Relaxed crystal structures

CaBi4Te7 (P-3m1), relaxed in optB86b-vdW:
{"group": "P-3m1", "cell": {"a": 4.426, "c": 24.299}, "sites": [["Ca", "1a", 0, 0, 0], ["Bi", "2d", "1/3", "2/3", 0.1612], ["Bi", "2d", "1/3", "2/3", 0.4163], ["Te", "1b", 0, 0, 0.5], ["Te", "2c", 0, 0, 0.2316], ["Te", "2d", "1/3", "2/3", 0.6547], ["Te", "2d", "1/3", "2/3", 0.924]]}

SrBi4Te7 (P-3m1), relaxed in optB86b-vdW:
{"group": "P-3m1", "cell": {"a": 4.461, "c": 24.467}, "sites": [["Sr", "1a", 0, 0, 0], ["Bi", "2d", "1/3", "2/3", 0.1666], ["Bi", "2d", "1/3", "2/3", 0.4175], ["Te", "1b", 0, 0, 0.5], ["Te", "2c", 0, 0, 0.2359], ["Te", "2d", "1/3", "2/3", 0.6524], ["Te", "2d", "1/3", "2/3", 0.917]]}

GeSb4Te7 (P-3m1), relaxed in optB86b-vdW:
{"group": "P-3m1", "cell": {"a": 4.292, "c": 23.698}, "sites": [["Ge", "1a", 0, 0, 0], ["Sb", "2d", "1/3", "2/3", 0.1557], ["Sb", "2d", "1/3", "2/3", 0.4161], ["Te", "1b", 0, 0, 0.5], ["Te", "2c", 0, 0, 0.2284], ["Te", "2d", "1/3", "2/3", 0.6568], ["Te", "2d", "1/3", "2/3", 0.9291]]}

Sb4SiTe7 (P-3m1), relaxed in optB86b-vdW:
{"group": "P-3m1", "cell": {"a": 4.27, "c": 23.643}, "sites": [["Sb", "2d", "1/3", "2/3", 0.1532], ["Sb", "2d", "1/3", "2/3", 0.4154], ["Si", "1a", 0, 0, 0], ["Te", "1b", 0, 0, 0.5], ["Te", "2c", 0, 0, 0.2267], ["Te", "2d", "1/3", "2/3", 0.6581], ["Te", "2d", "1/3", "2/3", 0.9328]]}
